Relaxed structures from a DFT study of these cases:
- a Ga vacancy near the interface of amorphous SiO2 on amorphous InGaZnO4
- a Ga vacancy with added H near the interface of amorphous SiO2 on amorphous InGaZnO4

They can include metastable forms and reference structures, such as a clean host or a free molecule. Learned potentials proposed many of the starting structures, and made any amorphous part.

A periodic cell (Ga19In20O150Si35Zn20, net moment 1 μB), relaxed in r2SCAN:
244
Lattice="11 0 0 0 11 0 0 0 26.3236" pbc="T T T"
O 6.884 4.536 0.014
Si 9.326 10.08 0.104
O 4.746 10.285 0.101
O 7.632 9.961 0.172
O 6.723 1.883 0.407
O 9.762 0.552 0.451
O 1.558 7.465 0.532
Zn 8.838 2.149 0.638
O 4.643 3.747 0.583
Zn 0.459 5.775 0.601
Ga 6.292 0.148 0.742
O 2.163 2.5 0.745
O 2.088 10.421 0.823
In 5.418 5.793 0.943
O 9.555 6.018 1.011
O 6.666 7.46 1.162
O 10.016 9.035 1.169
In 8.659 7.574 1.922
Ga 0.933 8.731 1.909
Zn 3.009 3.876 1.99
In 1.899 1.004 2.215
O 9.054 3.217 2.22
O 1.071 4.731 2.214
O 6.083 10.784 2.507
O 4.316 5.401 2.689
Zn 4.633 9.386 2.699
O 2.708 8.46 2.845
Ga 10.695 3.616 2.897
O 10.963 7.484 3.098
O 6.02 2.839 3.169
O 0.749 10.262 3.151
O 3.521 10.933 3.325
O 0.474 2.028 3.368
O 3.167 2.544 3.464
Zn 7.879 2.484 3.534
Zn 3.674 6.992 3.736
O 8.184 8.553 3.692
Ga 5.575 4.506 3.79
O 7.037 5.623 3.928
Zn 0.81 5.915 3.912
Zn 7.415 10.291 3.905
In 5.049 1.205 4.016
O 5.147 8.212 4.229
Ga 2.26 9.847 4.168
O 8.579 0.812 4.282
O 10.367 4.547 4.524
In 10.668 0.608 4.689
Zn 6.845 7.408 4.85
In 9.977 8.17 4.82
O 2.434 6.145 4.944
Ga 2.593 2.221 5.192
O 6.137 10.872 5.288
O 1.801 0.567 5.419
In 8.389 4.953 5.436
O 4.792 4.58 5.456
O 7.318 3.124 5.564
O 2.716 9.013 5.718
O 10.688 9.815 5.762
O 8.602 6.979 5.884
O 4.296 1.9 5.954
Zn 5.021 9.307 5.958
O 0.223 6.997 6.14
O 10.149 1.877 6.331
O 1.899 3.563 6.303
Zn 10.897 3.675 6.334
Ga 3.185 4.99 6.287
In 7.969 1.25 6.412
Ga 1.932 7.531 6.513
Ga 5.661 3.47 6.726
O 6.215 7.918 6.888
O 9.48 4.773 7.298
In 2.072 10.496 7.269
O 8.236 10.431 7.357
O 3.06 6.399 7.454
O 6.662 4.883 7.592
Ga 10.048 6.61 7.558
Zn 10.102 9.815 7.625
O 4.284 10.131 7.613
Ga 4.579 0.947 7.706
O 6.182 1.829 7.657
Ga 7.553 8.781 7.816
O 4.043 3.938 7.904
Zn 5.616 6.529 8.199
O 1.622 8.612 8.191
O 2.828 1.275 8.293
O 9.255 8.126 8.3
O 0.385 0.003 8.416
Zn 10.417 1.673 8.356
O 8.518 2.177 8.488
Ga 2.436 3.063 8.455
Ga 8.02 4.052 8.633
O 0.614 3.24 8.793
O 0.358 6.112 8.835
In 2.24 6.961 9.416
O 4.443 7.556 9.435
Ga 6.887 1.469 9.513
O 6.889 9.121 9.519
O 5.131 0.679 9.738
Ga 10.734 4.622 9.734
Zn 4.867 4.174 9.809
In 4.831 9.563 9.776
O 6.639 3.307 9.921
O 8.949 4.737 10.035
Zn 0.981 9.681 9.982
O 5.898 5.905 10.246
O 3.219 3.107 10.254
O 3.244 5.706 10.737
O 2.913 10.121 10.707
O 10.36 10.428 10.74
In 8.46 9.611 10.767
In 3.187 1.145 10.877
O 7.779 0.755 10.984
O 1.417 8.071 11.121
O 9.841 2.608 11.426
O 0.55 4.981 11.37
Ga 4.67 6.652 11.456
O 9.259 7.585 11.533
Zn 2.344 4.216 11.56
In 7.853 3.114 11.688
Ga 10.589 0.961 11.756
O 1.316 1.61 11.91
O 4.75 8.45 12.026
O 5.842 2.627 12.411
In 0.23 6.882 12.365
O 7.527 9.417 12.635
Zn 10.668 3.865 12.684
In 2.696 8.972 12.72
O 7.485 4.943 12.79
O 3.66 1.169 12.95
Zn 7.863 0.396 13.094
O 4.547 5.671 13.147
O 9.872 0.083 13.281
Zn 8.422 7.815 13.363
O 5.963 0.145 13.549
Si 5.16 1.562 13.474
O 2.4 4.165 13.498
O 2.179 6.881 13.451
Ga 5.793 9.216 13.481
O 10.134 5.542 13.639
O 10.31 8.397 13.597
O 1.296 10.169 13.706
O 8.227 2.23 13.841
In 1.924 1.977 13.95
Si 3.074 5.606 13.938
Si 10.738 9.909 14.045
In 5.905 4.173 14.098
O 10.877 2.663 14.161
O 6.697 7.777 14.38
O 4.094 9.257 14.464
O 5.054 2.441 14.809
Si 9.428 2.545 14.906
Si 9.729 5.46 15.213
O 9.057 4.021 15.505
O 3.398 5.632 15.518
O 8.661 6.657 15.51
O 6.333 5.371 15.632
O 10.278 10.027 15.603
Si 7.018 6.792 15.657
O 2.147 2.063 15.922
Si 4.043 9.72 16.042
O 9.592 1.522 16.138
O 0.05 5.626 16.119
O 5.367 10.612 16.26
O 2.726 10.556 16.442
O 7.86 10.681 16.6
Si 9.446 10.981 16.606
Si 3.586 5.12 17.047
O 6.613 7.512 17.043
Si 2.482 1.042 17.093
O 4.428 3.763 17.076
O 4.16 8.479 17.061
Si 6.476 0.184 17.27
O 6.324 1.795 17.388
Si 0.569 5.469 17.634
O 2.092 4.923 17.663
Si 4.976 2.53 17.939
Si 5.212 7.549 17.865
O 3.798 1.424 17.978
O 4.434 6.144 17.977
O 9.999 10.742 18.1
O 1.279 1.015 18.168
O 0.534 6.96 18.277
O 10.583 4.502 18.488
O 6.328 10.592 18.774
Si 10.948 0.7 18.992
O 10.066 2.028 19.288
O 5.658 8.113 19.326
O 5.349 3.075 19.427
O 2.551 8.077 19.623
Si 1.102 7.352 19.725
Si 10.338 3.537 19.764
Si 5.777 9.627 19.932
O 3.118 4.024 20.431
O 4.254 9.956 20.395
O 0.343 10.994 20.383
O 0.101 8.369 20.489
O 1.285 6.003 20.586
O 0.655 3.478 20.692
Si 4.697 3.84 20.673
O 9.112 4.076 20.703
O 5.277 5.344 20.877
Si 3.273 8.782 20.901
Si 1.761 4.556 21.1
Si 0.563 9.701 21.305
O 6.655 9.77 21.276
O 4.019 7.617 21.762
O 2.107 9.495 21.764
O 4.941 2.999 22.032
Si 5.009 6.383 22.087
Si 8.812 3.938 22.288
O 6.466 6.957 22.443
O 7.525 3.004 22.541
O 1.924 4.694 22.697
O 10.736 9.876 22.658
Si 6.68 10.347 22.808
O 6.016 0.82 22.904
O 8.884 8.028 22.862
Si 6.084 2.419 23.009
O 10.145 3.399 23.027
O 8.527 5.389 23.02
O 8.255 10.584 23.146
Si 7.846 6.861 23.234
O 4.38 5.533 23.346
Si 9.393 9.48 23.413
Si 2.924 5.037 23.905
O 6.008 9.346 23.864
O 5.766 2.893 24.529
Si 10.565 3.418 24.597
O 2.369 6.327 24.733
O 0.736 2.332 24.841
O 2.967 3.677 24.801
O 7.577 6.903 24.845
O 9.714 9.435 24.989
O 2.993 0.906 25.149
O 2.839 9.068 25.096
O 10.905 4.912 25.185
Si 2.246 2.352 25.449
O 9.134 3.154 25.356
In 8.709 5.254 25.654
Si 2.758 7.554 25.722
In 6.186 8.437 25.658
Si 3.151 10.457 25.919
Si 5.946 3.203 26.105
O 4.312 7.263 26.206

A periodic cell (Ga19In20O150Si35Zn20, net moment 1 μB), relaxed in r2SCAN:
244
Lattice="11 0 0 0 11 0 0 0 26.3236" pbc="T T T"
O 6.884 4.553 0.006
O 7.65 9.974 0.142
Si 9.348 10.106 0.069
O 4.748 10.3 0.141
O 9.764 0.577 0.444
O 6.729 1.899 0.404
O 1.586 7.471 0.542
Zn 8.843 2.172 0.649
O 4.652 3.759 0.601
Zn 0.474 5.793 0.603
Ga 6.316 0.158 0.746
O 2.17 2.502 0.766
O 2.086 10.417 0.841
In 5.442 5.809 0.963
O 9.572 6.035 1.024
O 10.048 9.055 1.123
O 6.695 7.477 1.159
In 8.695 7.614 1.917
Ga 0.975 8.767 1.899
Zn 3.036 3.886 2.003
In 1.929 1.014 2.241
O 9.082 3.236 2.232
O 1.101 4.745 2.209
O 6.128 10.808 2.516
O 4.349 5.413 2.707
Zn 4.673 9.41 2.701
O 2.745 8.483 2.85
Ga 10.732 3.626 2.896
O 10.99 7.519 3.085
O 6.06 2.853 3.196
O 0.783 10.28 3.173
O 3.558 10.955 3.336
O 0.501 2.039 3.38
Zn 7.916 2.488 3.547
O 3.208 2.567 3.493
Zn 3.718 7.019 3.743
O 8.221 8.584 3.69
Ga 5.605 4.52 3.811
O 7.068 5.637 3.922
Zn 0.845 5.948 3.894
Zn 7.453 10.317 3.925
In 5.086 1.222 4.041
O 5.189 8.239 4.23
Ga 2.299 9.859 4.18
O 8.616 0.836 4.312
O 10.418 4.563 4.521
In 10.708 0.629 4.721
In 10.011 8.199 4.82
O 2.468 6.165 4.929
Zn 6.881 7.423 4.854
Ga 2.657 2.241 5.229
O 6.175 10.897 5.311
O 1.85 0.596 5.447
In 8.449 4.965 5.397
O 4.836 4.611 5.484
O 7.351 3.157 5.607
O 2.776 9.036 5.729
O 10.739 9.829 5.775
O 8.64 6.984 5.862
O 4.36 1.928 6.002
Zn 5.06 9.325 5.979
O 0.256 7.006 6.123
O 10.175 1.917 6.342
O 1.954 3.589 6.322
Zn 10.954 3.704 6.335
Ga 3.218 5.027 6.282
In 7.993 1.279 6.448
Ga 1.955 7.562 6.51
Ga 5.693 3.497 6.763
O 6.263 7.933 6.88
O 9.508 4.786 7.288
In 2.149 10.523 7.293
O 8.297 10.453 7.348
O 3.078 6.426 7.443
Ga 10.092 6.621 7.554
O 4.342 10.17 7.643
O 6.245 1.892 7.748
O 6.679 4.893 7.678
Zn 10.163 9.836 7.652
Ga 4.665 0.976 7.784
Ga 7.601 8.811 7.804
O 4.094 3.973 7.948
O 1.635 8.636 8.177
Zn 10.477 1.7 8.339
Zn 5.687 6.587 8.257
O 9.3 8.139 8.276
O 0.451 0.048 8.409
O 2.9 1.304 8.354
O 8.585 2.221 8.548
Ga 2.503 3.102 8.489
Ga 8.094 4.075 8.607
O 0.675 3.257 8.793
O 0.409 6.114 8.813
In 2.282 6.984 9.404
O 4.455 7.597 9.42
O 6.92 9.08 9.501
Ga 6.988 1.521 9.653
O 5.212 0.698 9.817
Zn 4.953 4.203 9.829
Ga 10.826 4.63 9.754
In 4.891 9.577 9.82
O 9.018 4.862 9.989
Zn 0.998 9.671 9.974
O 6.744 3.333 10.101
O 3.277 3.107 10.303
O 5.962 5.953 10.29
O 3.315 5.695 10.671
O 2.926 10.105 10.684
O 10.338 10.364 10.656
In 3.128 1.129 10.821
In 8.474 9.473 10.825
O 7.92 0.625 10.971
O 1.428 8.057 11.111
O 9.936 2.735 11.416
O 0.635 4.994 11.361
O 9.276 7.446 11.409
Ga 4.685 6.666 11.454
Ga 10.415 0.965 11.582
Zn 2.475 4.258 11.605
In 8.147 3.74 11.693
O 1.227 1.431 11.84
O 4.697 8.446 12.037
In 0.209 6.867 12.355
O 5.699 2.68 12.486
O 7.423 9.092 12.576
O 7.335 5.317 12.723
In 2.659 8.965 12.705
Zn 0.079 3.807 12.82
O 3.61 1.027 12.941
Zn 7.816 0.584 12.952
Zn 7.971 7.207 12.968
O 4.439 5.693 13.143
O 9.742 0.069 13.162
Si 5.082 1.464 13.435
O 10.204 8.366 13.429
O 6 0.125 13.492
O 2.233 4.276 13.504
O 2.122 6.975 13.506
Ga 5.784 9.144 13.5
O 10.192 5.455 13.617
O 8.207 2.41 13.689
O 1.155 10.183 13.722
In 1.67 1.331 13.914
Si 10.542 9.849 13.935
In 5.954 4.348 13.96
Si 2.977 5.66 13.962
O 10.876 2.5 14.197
O 4.025 9.31 14.447
O 6.489 7.689 14.479
O 5.143 2.507 14.684
Si 9.37 2.545 14.837
Si 9.728 5.446 15.176
O 8.619 6.605 15.43
O 9.105 3.996 15.514
O 3.356 5.671 15.533
O 10.093 9.979 15.494
O 2.378 1.832 15.715
O 6.318 5.285 15.679
Si 6.995 6.728 15.693
O 9.354 1.457 16.022
O 0.026 5.646 16.115
Si 4.002 9.662 16.052
O 5.25 10.67 16.241
Si 9.307 10.929 16.536
O 2.662 10.396 16.585
O 7.737 10.589 16.651
Si 2.479 0.963 17.05
O 4.345 3.711 17.021
Si 3.549 5.105 17.037
O 4.255 8.397 17.005
O 6.679 7.375 17.144
Si 6.372 0.168 17.283
O 6.244 1.785 17.38
Si 0.532 5.446 17.625
O 2.057 4.903 17.659
Si 4.901 2.522 17.942
Si 5.243 7.47 17.89
O 1.167 1.127 17.975
O 3.728 1.403 18.004
O 4.42 6.085 17.998
O 9.962 10.741 17.998
O 0.481 6.924 18.293
O 10.565 4.455 18.475
O 6.191 10.589 18.784
Si 10.918 0.697 18.881
O 10.029 1.99 19.287
O 5.279 3.102 19.41
O 5.615 8.088 19.351
Si 1.025 7.316 19.745
O 2.491 8.01 19.655
Si 10.323 3.499 19.759
Si 5.692 9.607 19.95
O 0.433 10.946 20.21
O 3.091 4.096 20.45
O 4.167 9.916 20.411
O 0.022 8.358 20.47
O 1.162 5.98 20.638
O 0.646 3.436 20.686
Si 4.667 3.873 20.674
O 9.103 4.046 20.7
O 5.29 5.357 20.886
Si 3.201 8.734 20.927
Si 1.71 4.549 21.125
Si 0.513 9.709 21.233
O 6.577 9.779 21.286
O 3.976 7.594 21.791
O 2.023 9.444 21.778
O 4.918 3.016 22.022
Si 4.997 6.381 22.105
Si 8.797 3.94 22.285
O 6.441 6.979 22.477
O 10.623 10.001 22.526
O 7.503 3.015 22.55
O 1.893 4.673 22.723
O 8.869 8.063 22.845
Si 6.605 10.359 22.818
O 5.955 0.839 22.903
Si 6.055 2.437 23.009
O 10.129 3.408 23.034
O 8.522 5.41 22.979
Si 7.848 6.878 23.224
O 8.175 10.6 23.164
O 4.367 5.509 23.346
Si 9.356 9.533 23.371
Si 2.91 5.029 23.915
O 5.932 9.366 23.88
O 5.745 2.909 24.532
Si 10.56 3.435 24.603
O 2.375 6.333 24.736
O 2.962 3.678 24.823
O 7.608 6.923 24.84
O 0.729 2.346 24.859
O 9.749 9.506 24.934
O 2.856 9.073 25.11
O 2.984 0.906 25.169
O 10.906 4.931 25.185
O 9.131 3.179 25.366
Si 2.239 2.354 25.469
In 8.717 5.277 25.672
Si 2.778 7.555 25.726
In 6.199 8.443 25.656
Si 3.158 10.459 25.939
Si 5.945 3.218 26.107
O 4.333 7.26 26.203

A periodic cell (Ga19In20O150Si35Zn20, charge -3), relaxed in r2SCAN:
244
Lattice="11 0 0 0 11 0 0 0 26.3236" pbc="T T T"
O 7.622 9.884 0.099
Si 9.306 9.948 0.115
O 6.786 1.838 0.264
O 9.761 0.432 0.375
O 4.681 3.677 0.463
O 1.493 7.449 0.481
Zn 8.905 2.065 0.594
Zn 0.471 5.697 0.627
Ga 6.329 0.126 0.672
O 2.213 2.486 0.696
O 2.185 10.48 0.715
In 5.39 5.714 0.9
O 9.565 5.952 0.961
O 6.672 7.347 1.14
O 9.919 8.916 1.225
Ga 0.762 8.514 2.022
Zn 2.945 3.81 2.052
In 8.621 7.372 2.051
In 1.954 0.908 2.169
O 9.059 3.129 2.164
O 1.066 4.675 2.226
O 6.257 10.836 2.44
O 4.312 5.248 2.635
Ga 10.689 3.535 2.894
O 2.401 8.172 2.938
O 6.038 2.759 3.07
O 10.724 7.297 3.129
O 0.768 10.172 3.077
O 0.459 1.91 3.209
Zn 5.107 9.388 3.17
O 3.607 10.709 3.171
O 3.156 2.39 3.453
Zn 7.911 2.366 3.505
Zn 3.585 6.832 3.646
Ga 5.649 4.428 3.733
O 8.1 8.444 3.758
In 5.03 1.141 3.907
O 7.136 5.499 3.903
Zn 7.515 10.243 3.992
Zn 0.698 5.825 4.13
Ga 2.317 9.695 4.074
O 5.137 7.834 4.223
O 8.659 0.704 4.283
O 10.349 4.378 4.533
In 10.767 0.508 4.617
In 9.898 8.124 4.896
O 2.467 5.976 4.979
Zn 6.836 7.228 4.977
O 5.843 10.464 4.968
O 1.907 0.447 5.319
Ga 2.662 2.127 5.259
O 7.411 2.882 5.421
O 4.891 4.451 5.402
In 8.368 4.775 5.564
O 2.845 8.903 5.642
O 10.819 9.719 5.72
O 4.417 1.812 5.875
O 8.597 6.831 5.913
O 0.262 6.868 6.005
Zn 4.909 9.106 6.06
O 10.341 1.727 6.272
O 1.971 3.505 6.307
Ga 3.338 4.892 6.334
Zn 10.979 3.508 6.43
Ga 2.018 7.398 6.435
In 8.303 1.238 6.501
Ga 5.773 3.278 6.636
O 6.186 7.847 6.999
O 8.31 10.245 7.1
In 2.065 10.402 7.223
O 9.65 4.661 7.287
O 6.922 4.561 7.393
O 3.31 6.391 7.42
O 6.308 1.582 7.523
Ga 10.091 6.514 7.484
Zn 10.203 9.679 7.608
O 4.248 10.088 7.65
Ga 4.572 0.895 7.685
O 4.138 3.781 7.836
O 1.512 8.492 7.907
Ga 7.573 8.725 7.898
O 2.785 1.272 8.053
O 9.298 8.029 8.219
Zn 5.146 6.79 8.328
O 8.649 2.081 8.523
Ga 2.47 2.997 8.51
O 0.432 10.862 8.485
Ga 8.06 3.958 8.729
O 0.51 6.057 8.662
O 0.639 3.15 8.936
Zn 10.439 1.474 9.119
Ga 6.898 1.385 9.358
In 2.059 7.232 9.484
O 6.949 9.294 9.544
O 5.056 0.806 9.634
O 4.075 7.909 9.607
Zn 4.963 4.12 9.725
Ga 10.828 4.686 9.663
O 6.689 3.183 9.88
O 9.034 4.942 9.895
In 4.857 9.736 9.918
O 5.636 5.873 10.01
O 3.236 3.249 10.257
Zn 1.007 10.206 10.318
O 10.399 0.215 10.766
O 7.599 0.656 10.896
O 2.875 5.923 10.878
In 8.585 9.77 10.928
O 2.962 10.465 10.955
O 1.326 8.445 11.138
Ga 4.522 6.725 11.224
In 3.452 1.439 11.256
O 0.259 5.173 11.417
O 9.535 2.806 11.522
O 9.342 7.896 11.468
Zn 2.013 4.262 11.562
In 7.474 2.571 11.86
O 1.423 2.08 12.007
Zn 9.256 4.765 11.974
O 4.756 8.532 12.064
Ga 10.612 1.492 12.207
O 5.366 2.154 12.19
In 0.167 7.137 12.334
O 7.379 4.517 12.575
In 2.728 9.128 12.765
O 7.49 9.501 12.757
O 4.517 5.847 13.083
O 9.854 0.001 13.299
Zn 8.554 7.892 13.288
O 3.474 1.088 13.482
O 2.386 4.353 13.535
O 2.132 7.068 13.465
Ga 5.788 9.15 13.535
O 9.778 5.907 13.601
Zn 7.88 0.154 13.681
Si 5.04 1.498 13.67
O 5.888 0.116 13.837
O 1.323 10.278 13.76
Si 3.062 5.8 13.884
O 10.4 8.43 13.914
O 8.112 2.027 14.037
O 10.749 2.448 14.03
In 5.935 4.462 13.98
In 1.872 2.341 14.107
Si 10.804 9.966 14.157
O 6.828 7.745 14.391
O 4.107 9.188 14.579
O 5.249 2.677 14.727
Si 9.386 2.553 14.903
Si 9.665 5.57 15.18
O 9.089 4.073 15.37
O 3.426 5.799 15.485
O 6.3 5.448 15.69
Si 7.044 6.843 15.737
O 10.403 10.249 15.728
O 8.658 6.634 15.884
O 0.076 5.642 16.001
O 1.99 2.219 16.115
Si 4.002 9.758 16.101
O 9.58 1.696 16.282
O 5.342 10.605 16.391
O 2.721 10.677 16.438
O 7.88 10.777 16.552
Si 9.468 0.134 16.674
O 4.402 3.819 17.014
Si 3.602 5.206 16.974
O 6.517 7.668 17.028
Si 2.436 1.116 17.16
O 4.033 8.563 17.189
Si 6.499 0.224 17.287
O 6.307 1.832 17.366
Si 0.585 5.54 17.522
O 2.103 4.994 17.592
Si 4.97 2.604 17.885
Si 5.15 7.623 17.881
O 3.782 1.514 18.005
O 4.433 6.185 17.978
O 0.582 7.031 18.192
O 9.91 10.839 18.201
O 1.304 0.934 18.311
O 10.596 4.601 18.424
O 6.438 10.641 18.808
Si 10.914 0.75 19.076
O 10.086 2.127 19.291
O 5.396 3.176 19.35
O 5.652 8.156 19.345
Si 1.166 7.419 19.636
O 2.604 8.17 19.578
Si 10.362 3.648 19.709
Si 5.843 9.665 19.939
O 3.146 4.009 20.406
O 0.157 8.42 20.418
O 4.327 10.029 20.416
O 0.211 0.061 20.505
O 1.386 6.072 20.494
O 0.679 3.578 20.63
Si 4.732 3.871 20.624
O 9.152 4.186 20.67
O 5.258 5.388 20.839
Si 3.317 8.855 20.871
Si 1.808 4.623 21.042
Si 0.57 9.719 21.314
O 6.742 9.756 21.269
O 4.029 7.67 21.737
O 2.139 9.584 21.704
O 5.026 2.981 21.94
Si 5.009 6.421 22.057
Si 8.857 3.941 22.246
O 7.604 2.947 22.426
O 6.486 6.951 22.385
O 1.942 4.771 22.635
O 10.804 9.747 22.711
O 8.907 7.966 22.831
Si 6.754 10.309 22.814
O 6.097 0.792 22.872
Si 6.159 2.396 22.931
O 10.194 3.405 22.975
O 8.504 5.349 23.021
Si 7.835 6.835 23.225
O 8.333 10.527 23.165
O 4.386 5.563 23.306
Si 9.435 9.385 23.444
O 6.074 9.285 23.828
Si 2.925 5.078 23.872
O 5.844 2.925 24.421
Si 10.609 3.395 24.558
O 2.975 3.702 24.73
O 2.368 6.364 24.684
O 0.79 2.317 24.782
O 7.553 6.873 24.82
O 3.073 0.937 25.037
O 2.871 9.063 25.047
O 9.736 9.273 25.014
O 10.942 4.886 25.145
O 9.184 3.1 25.304
Si 2.303 2.355 25.407
In 8.73 5.215 25.615
Si 2.729 7.572 25.72
In 6.159 8.404 25.68
Si 3.227 10.482 25.831
Si 6.003 3.169 26.019
O 4.279 7.236 26.21
O 4.837 10.299 26.242
O 6.919 4.505 26.283

A periodic cell (Ga19In20O150Si35Zn20, net moment 1 μB), relaxed in r2SCAN:
244
Lattice="11 0 0 0 11 0 0 0 26.3236" pbc="T T T"
O 6.876 4.57 -0.002
Si 9.331 10.114 0.083
O 7.634 9.992 0.154
O 4.706 10.302 0.218
O 6.716 1.919 0.381
O 9.752 0.584 0.455
O 1.564 7.489 0.549
O 4.641 3.787 0.593
Zn 0.487 5.793 0.607
Ga 6.302 0.187 0.739
Zn 8.831 2.181 0.671
O 2.144 2.548 0.758
O 2.033 10.453 0.832
In 5.439 5.822 0.97
O 9.591 6.029 1.045
O 10.03 9.061 1.136
O 6.739 7.454 1.167
Ga 0.91 8.797 1.91
Zn 3.021 3.918 2.005
In 8.731 7.593 1.981
In 1.875 1.062 2.226
O 9.062 3.249 2.24
O 1.085 4.789 2.254
O 6.109 10.87 2.509
Zn 4.589 9.483 2.577
O 4.332 5.45 2.712
Ga 10.68 3.696 2.935
O 2.62 8.511 2.856
O 10.899 7.559 3.146
O 6.055 2.915 3.19
O 0.727 10.35 3.156
O 3.506 10.978 3.299
O 0.5 2.125 3.431
O 3.208 2.573 3.449
Zn 7.912 2.582 3.616
Zn 3.64 7.059 3.706
O 8.202 8.604 3.723
Ga 5.598 4.569 3.821
Zn 0.797 5.991 3.927
Zn 7.42 10.351 3.905
In 5.047 1.268 3.986
O 7.06 5.705 3.984
O 5.107 8.309 4.078
Ga 2.244 9.907 4.18
O 8.605 0.855 4.289
O 10.277 4.688 4.52
In 10.69 0.633 4.696
Zn 6.765 7.51 4.75
In 9.967 8.233 4.92
O 2.428 6.231 4.972
Ga 2.596 2.27 5.175
O 6.119 10.937 5.27
O 1.847 0.602 5.433
O 4.819 4.649 5.477
O 7.363 3.186 5.598
In 8.296 5.116 5.601
O 2.775 9.055 5.709
O 10.879 9.826 5.784
Zn 4.986 9.374 5.87
O 4.305 1.941 5.964
O 1.838 3.653 6.132
O 8.511 7.211 6.067
Zn 10.876 3.746 6.218
O 0.243 7.033 6.229
O 10.188 1.925 6.305
Ga 3.169 4.985 6.284
In 7.983 1.249 6.403
Ga 1.995 7.566 6.511
O 6.092 7.921 6.735
Ga 5.641 3.495 6.763
O 8.338 10.259 7.003
O 9.525 4.852 7.332
In 2.125 10.512 7.277
O 3.238 6.476 7.425
Ga 7.66 8.595 7.519
O 6.69 4.935 7.588
Zn 10.147 9.869 7.623
O 4.314 10.146 7.602
Ga 4.647 0.951 7.696
O 6.229 1.852 7.663
Ga 10.241 6.612 7.747
O 3.981 3.972 7.821
Zn 5.341 6.517 7.933
O 1.715 8.588 8.215
Zn 10.534 1.727 8.269
O 0.45 0.026 8.424
O 2.929 1.275 8.393
O 8.598 2.155 8.433
O 9.368 8.133 8.434
Ga 2.582 3.082 8.612
Ga 8.065 4.063 8.607
O 0.75 3.206 8.829
O 0.539 6.018 8.925
O 7.007 9.13 9.234
Ga 7.009 1.452 9.536
In 2.427 6.943 9.457
O 4.69 7.427 9.566
In 4.963 9.484 9.666
O 5.298 0.606 9.765
Ga 10.861 4.502 9.849
O 6.793 3.283 9.897
O 9.048 4.719 10.023
Zn 1.04 9.628 9.968
O 3.302 3.029 10.405
In 8.622 9.044 10.498
Zn 5.106 3.793 10.649
O 3.018 9.988 10.636
O 10.302 10.246 10.619
O 3.472 5.612 10.722
In 3.186 1.007 10.825
O 8.075 1.036 11.005
O 1.461 8.018 11.122
O 6.264 5.469 11.269
O 10.149 2.73 11.396
O 0.698 4.994 11.409
Ga 10.429 0.886 11.521
Ga 4.801 6.639 11.51
O 9.19 7.276 11.533
In 8.133 3.259 11.627
Zn 2.507 4.268 11.67
O 1.267 1.204 11.795
O 4.775 8.418 12.075
O 5.655 2.634 12.255
O 7.098 5.054 12.42
In 0.206 6.864 12.352
O 7.517 9.353 12.354
In 2.722 8.927 12.712
Zn 7.875 0.35 12.838
O 3.642 1.021 12.931
Zn 0.096 3.839 12.873
O 9.849 0.048 13.168
Zn 8.413 7.824 13.249
O 4.412 5.705 13.259
O 6.024 0.143 13.426
Si 5.13 1.532 13.384
Ga 5.816 9.234 13.434
O 2.096 6.983 13.535
O 8.23 2.307 13.648
O 2.224 4.278 13.567
O 10.197 5.471 13.635
O 10.288 8.377 13.575
O 1.26 10.148 13.779
In 1.718 1.329 13.879
In 5.803 4.203 14.005
Si 2.947 5.678 14.03
Si 10.655 9.888 14.006
O 10.884 2.485 14.182
O 6.813 7.903 14.397
O 4.101 9.286 14.451
O 5.168 2.4 14.726
Si 9.375 2.515 14.806
Si 9.757 5.417 15.193
O 9.062 3.983 15.444
O 6.356 5.417 15.48
O 8.707 6.629 15.486
O 10.167 10.036 15.545
O 3.281 5.728 15.608
Si 7.076 6.811 15.621
O 2.242 1.891 15.726
O 9.373 1.487 16.044
Si 4.041 9.69 16.045
O 0.063 5.547 16.13
O 5.314 10.652 16.255
O 2.7 10.453 16.517
Si 9.347 10.968 16.578
O 7.784 10.601 16.68
Si 2.476 1.003 17.023
O 4.406 3.775 16.996
O 6.66 7.441 17.048
O 4.226 8.428 17.023
Si 3.554 5.133 17.083
Si 6.413 0.191 17.296
O 6.293 1.807 17.39
O 2.084 4.893 17.745
Si 0.553 5.42 17.655
O 3.753 1.45 17.931
Si 4.935 2.553 17.898
Si 5.257 7.509 17.863
O 1.222 1.104 18.036
O 4.457 6.116 18.011
O 9.991 10.76 18.039
O 0.478 6.918 18.278
O 10.568 4.452 18.503
O 6.225 10.63 18.806
Si 10.955 0.704 18.926
O 10.057 1.994 19.318
O 5.677 8.113 19.317
O 5.272 3.121 19.385
O 2.492 8.013 19.631
Si 1.023 7.326 19.729
Si 10.337 3.502 19.791
Si 5.714 9.623 19.945
O 0.444 10.963 20.268
O 4.176 9.907 20.378
O 3.107 4.131 20.471
O 0.028 8.374 20.457
O 1.159 5.997 20.63
O 0.663 3.452 20.713
Si 4.682 3.876 20.666
O 9.107 4.046 20.716
O 5.334 5.348 20.893
Si 3.215 8.726 20.901
Si 1.719 4.577 21.136
Si 0.532 9.701 21.256
O 6.566 9.778 21.306
O 3.998 7.583 21.754
O 2.047 9.422 21.776
O 4.928 2.999 22.002
Si 5.016 6.378 22.099
Si 8.797 3.939 22.299
O 6.449 6.991 22.489
O 7.507 3.012 22.561
O 10.659 9.968 22.566
O 1.888 4.721 22.733
O 8.88 8.058 22.849
Si 6.615 10.361 22.835
O 5.965 0.84 22.931
Si 6.054 2.44 23.011
O 10.128 3.409 23.048
O 8.521 5.409 22.987
Si 7.857 6.878 23.231
O 8.193 10.598 23.151
O 4.374 5.518 23.342
Si 9.365 9.525 23.383
Si 2.918 5.051 23.92
O 5.951 9.38 23.916
O 5.726 2.936 24.522
Si 10.562 3.438 24.615
O 0.731 2.346 24.85
O 2.962 3.689 24.811
O 2.4 6.348 24.761
O 7.623 6.925 24.847
O 9.728 9.501 24.953
O 2.847 9.092 25.126
O 2.998 0.928 25.186
O 10.916 4.933 25.195
O 9.136 3.186 25.386
Si 2.238 2.374 25.465
In 8.723 5.282 25.696
In 6.233 8.434 25.679
Si 2.773 7.577 25.752
Si 3.131 10.479 25.959
Si 5.932 3.241 26.096
O 4.33 7.3 26.247
